Relaxed structures: Pm-3m Pd3Sn(111) on Fm-3m SrTe(100)

5 cells of Pd3Sn(111) on 6 of SrTe(100), with [1-21] along [011]; the film is strained by +0.4% and −3.4% in the plane and +1.4% along its normal. The learned potential PET-MAD placed the film on the substrate, for up to three pairs of terminations. DFT then relaxed up to 6 Å on each side of the interface, with the rest of the substrate held and the rest of the film rigid, and the same atoms of each slab alone.

The interface (75 Pd, 25 Sn, 36 Sr and 36 Te atoms), relaxed in r2SCAN+rVV10:
172
Lattice="-9.446 0 0 -4.723 -14.169 0 0 0 43.2" pbc="T T F"
Te -14.165 -14.165 7.17
Te -9.442 -14.165 7.17
Te -9.442 -9.442 7.17
Te -4.719 -9.442 7.17
Te -9.442 -4.719 7.17
Te -4.719 -4.719 7.17
Sr -11.801 -11.805 7.297
Sr -7.078 -11.805 7.297
Sr -11.801 -7.082 7.297
Sr -7.078 -7.082 7.297
Sr -7.078 -2.359 7.297
Sr -2.355 -2.359 7.297
Sr -14.162 -14.165 10.512
Sr -9.439 -14.165 10.512
Sr -9.439 -9.442 10.512
Sr -4.716 -9.442 10.512
Sr -9.439 -4.718 10.512
Sr -4.716 -4.718 10.512
Te -11.804 -11.803 10.555
Te -7.081 -11.803 10.555
Te -11.804 -7.081 10.555
Te -7.081 -7.081 10.555
Te -7.081 -2.357 10.555
Te -2.358 -2.357 10.555
Sr -11.807 -11.807 13.862
Sr -7.085 -11.807 13.862
Te -9.446 -9.446 13.862
Te -4.723 -9.446 13.862
Sr -7.085 -7.085 13.862
Sr -2.361 -7.085 13.862
Te -9.446 -4.723 13.862
Te -4.723 -4.723 13.862
Sr -7.085 -2.361 13.862
Sr -2.361 -2.361 13.862
Te -4.723 0 13.862
Te 0 0 13.862
Te -11.807 -11.807 17.202
Te -7.085 -11.807 17.202
Sr -9.446 -9.446 17.202
Sr -4.723 -9.446 17.202
Te -7.085 -7.085 17.202
Te -2.361 -7.085 17.202
Sr -9.446 -4.723 17.202
Sr -4.723 -4.723 17.202
Te -7.085 -2.361 17.202
Te -2.361 -2.361 17.202
Sr -4.723 0 17.202
Sr 0 0 17.202
Sr -11.852 -11.81 20.512
Sr -7.131 -11.815 20.514
Te -9.491 -9.441 20.539
Te -4.766 -9.437 20.485
Te -4.758 -4.732 20.489
Sr -7.135 -2.365 20.546
Sr -2.397 -2.362 20.537
Te -4.767 -0.013 20.489
Te -0.044 -0.009 20.521
Sr -7.137 -7.088 20.559
Sr -2.396 -7.092 20.55
Te -9.494 -4.731 20.57
Sr -4.815 -9.484 23.743
Sr -4.794 -4.726 23.733
Sr -9.519 -14.161 23.765
Te -7.151 -11.877 23.81
Te -11.893 -11.769 23.804
Sr -4.747 -14.136 23.855
Sr -9.467 -9.51 23.89
Sr -9.47 -4.715 23.936
Te -2.504 -2.357 23.925
Te -7.119 -2.327 23.908
Te -7.128 -7.12 23.957
Te -2.539 -7.125 24.01
Pd -7.838 -11.732 26.481
Pd -12.556 -11.639 26.48
Pd -7.832 -6.046 26.53
Pd -3.095 -6.005 26.52
Pd -3.101 -3.193 26.508
Pd -7.837 -3.138 26.505
Pd -7.834 -8.844 26.636
Pd -3.094 -8.829 26.58
Pd -5.491 -7.446 26.559
Pd -5.501 -1.739 26.584
Pd -3.107 -0.36 26.639
Pd -5.498 -13.105 26.706
Pd -7.842 -0.345 26.666
Pd -10.214 -10.261 26.756
Sn -10.164 -7.42 26.847
Pd -10.206 -4.595 26.816
Sn -0.736 -1.784 26.847
Sn -10.222 -13.074 26.866
Sn -5.504 -10.286 26.87
Sn -5.521 -4.594 26.879
Sn -3.926 -7.427 28.93
Pd -3.892 -4.591 28.948
Sn -3.926 -1.762 28.943
Sn -13.352 -13.097 28.952
Pd -8.623 -13.074 28.996
Pd -11.03 -11.684 29.043
Pd -6.297 -11.677 29.035
Sn -8.615 -10.257 28.953
Pd -3.894 -10.271 28.971
Pd -11.023 -8.848 29.035
Pd -6.269 -8.815 29.025
Pd -8.624 -7.414 29.047
Pd -11.038 -6.02 29.044
Pd -6.275 -6.032 29.017
Sn -8.596 -4.597 28.95
Pd -6.281 -3.161 29.016
Pd -1.594 -3.164 29.046
Pd -8.627 -1.782 29.039
Pd -6.272 -0.372 29.03
Pd -1.569 -0.33 29.033
Pd -11.754 -13.094 31.335
Sn -7.031 -13.094 31.335
Pd -9.393 -11.677 31.335
Pd -4.67 -11.677 31.335
Sn -11.754 -10.26 31.335
Pd -7.031 -10.26 31.335
Pd -9.393 -8.843 31.335
Pd -4.67 -8.843 31.335
Pd -11.754 -7.426 31.335
Sn -7.031 -7.426 31.335
Pd -9.393 -6.009 31.335
Pd -4.67 -6.009 31.335
Pd -7.031 -4.592 31.335
Sn -2.308 -4.592 31.335
Pd -9.393 -3.175 31.335
Pd -4.67 -3.175 31.335
Sn -7.031 -1.758 31.335
Pd -2.308 -1.758 31.335
Pd -9.393 -0.342 31.335
Pd -4.67 -0.342 31.335
Pd -5.427 -13.09 33.648
Pd -12.519 -11.685 33.646
Pd -7.799 -11.667 33.65
Pd -10.15 -10.256 33.648
Pd -7.796 -8.851 33.646
Pd -3.076 -8.833 33.65
Pd -5.427 -7.423 33.648
Pd -7.799 -5.999 33.65
Pd -3.073 -6.017 33.646
Pd -10.15 -4.589 33.648
Pd -7.796 -3.184 33.646
Pd -3.076 -3.165 33.65
Pd -5.427 -1.755 33.648
Pd -7.799 -0.332 33.65
Pd -3.073 -0.35 33.646
Sn -10.153 -13.095 33.67
Sn -5.43 -10.261 33.67
Sn -10.153 -7.427 33.67
Sn -5.43 -4.594 33.67
Sn -0.707 -1.76 33.67
Pd -8.554 -13.094 35.925
Pd -10.915 -11.682 35.924
Pd -6.194 -11.674 35.929
Pd -3.831 -10.26 35.925
Pd -10.917 -8.84 35.929
Pd -6.192 -8.849 35.924
Pd -8.554 -7.427 35.925
Pd -10.915 -6.015 35.924
Pd -6.194 -6.006 35.929
Pd -3.831 -4.593 35.925
Pd -6.192 -3.181 35.924
Pd -1.47 -3.172 35.929
Pd -8.554 -1.759 35.925
Pd -6.194 -0.338 35.929
Pd -1.47 -0.347 35.924
Sn -13.281 -13.093 36.053
Sn -8.558 -10.259 36.053
Sn -3.835 -7.426 36.053
Sn -8.558 -4.592 36.053
Sn -3.835 -1.758 36.053

The strained slab of Pm-3m Pd3Sn(111) alone (75 Pd and 25 Sn atoms), relaxed in r2SCAN+rVV10:
100
Lattice="-9.446 0 0 -4.723 -14.169 0 0 0 23.04" pbc="T T F"
Sn -10.27 -13.1 6.865
Pd -5.556 -13.098 6.919
Pd -12.63 -11.682 6.909
Pd -7.912 -11.683 6.912
Pd -10.279 -10.265 6.919
Sn -5.547 -10.266 6.865
Pd -7.908 -8.848 6.909
Pd -3.189 -8.85 6.912
Sn -10.271 -7.432 6.865
Pd -5.556 -7.431 6.919
Pd -7.911 -6.016 6.911
Pd -3.185 -6.014 6.909
Pd -10.278 -4.598 6.919
Sn -5.547 -4.598 6.865
Pd -7.908 -3.181 6.909
Pd -3.188 -3.182 6.911
Pd -5.556 -1.764 6.919
Sn -0.824 -1.765 6.865
Pd -7.912 -0.348 6.911
Pd -3.184 -0.347 6.909
Sn -13.391 -13.103 9.191
Pd -8.669 -13.103 9.206
Pd -11.031 -11.687 9.207
Pd -6.308 -11.683 9.206
Sn -8.668 -10.269 9.192
Pd -3.946 -10.269 9.206
Pd -6.309 -8.853 9.207
Pd -11.031 -8.849 9.206
Pd -8.669 -7.435 9.206
Sn -3.946 -7.435 9.191
Pd -11.032 -6.02 9.207
Pd -6.307 -6.016 9.206
Sn -8.668 -4.602 9.191
Pd -3.946 -4.601 9.206
Pd -6.309 -3.186 9.208
Pd -1.584 -3.182 9.206
Pd -8.669 -1.767 9.206
Sn -3.945 -1.768 9.191
Pd -1.586 -0.352 9.207
Pd -6.308 -0.348 9.206
Pd -11.793 -13.1 11.523
Sn -7.071 -13.1 11.523
Pd -9.432 -11.683 11.523
Pd -4.709 -11.683 11.523
Sn -11.794 -10.266 11.523
Pd -7.071 -10.266 11.523
Pd -9.432 -8.849 11.523
Pd -4.709 -8.849 11.523
Pd -11.794 -7.433 11.523
Sn -7.071 -7.433 11.523
Pd -9.432 -6.016 11.523
Pd -4.709 -6.016 11.523
Pd -7.071 -4.599 11.523
Sn -2.348 -4.599 11.523
Pd -9.432 -3.182 11.523
Pd -4.709 -3.182 11.523
Sn -7.071 -1.765 11.523
Pd -2.348 -1.765 11.523
Pd -9.432 -0.348 11.523
Pd -4.709 -0.348 11.523
Pd -5.466 -13.097 13.836
Pd -12.558 -11.691 13.834
Pd -7.838 -11.673 13.838
Pd -10.189 -10.263 13.836
Pd -7.835 -8.858 13.834
Pd -3.115 -8.839 13.838
Pd -5.466 -7.429 13.836
Pd -7.838 -6.006 13.838
Pd -3.112 -6.024 13.834
Pd -10.189 -4.595 13.836
Pd -7.835 -3.19 13.834
Pd -3.115 -3.172 13.838
Pd -5.466 -1.761 13.836
Pd -3.112 -0.356 13.834
Pd -7.838 -0.338 13.838
Sn -10.193 -13.102 13.858
Sn -5.47 -10.268 13.858
Sn -10.193 -7.434 13.858
Sn -5.47 -4.6 13.858
Sn -0.747 -1.766 13.858
Pd -8.593 -13.101 16.113
Pd -10.955 -11.689 16.112
Pd -6.233 -11.68 16.117
Pd -3.87 -10.267 16.113
Pd -6.232 -8.855 16.112
Pd -10.956 -8.846 16.117
Pd -8.593 -7.433 16.113
Pd -10.955 -6.021 16.112
Pd -6.233 -6.012 16.117
Pd -3.87 -4.599 16.113
Pd -6.232 -3.188 16.112
Pd -1.51 -3.179 16.117
Pd -8.593 -1.766 16.113
Pd -1.509 -0.354 16.112
Pd -6.233 -0.345 16.117
Sn -13.321 -13.1 16.241
Sn -8.598 -10.266 16.241
Sn -3.875 -7.432 16.241
Sn -8.598 -4.598 16.241
Sn -3.875 -1.765 16.241
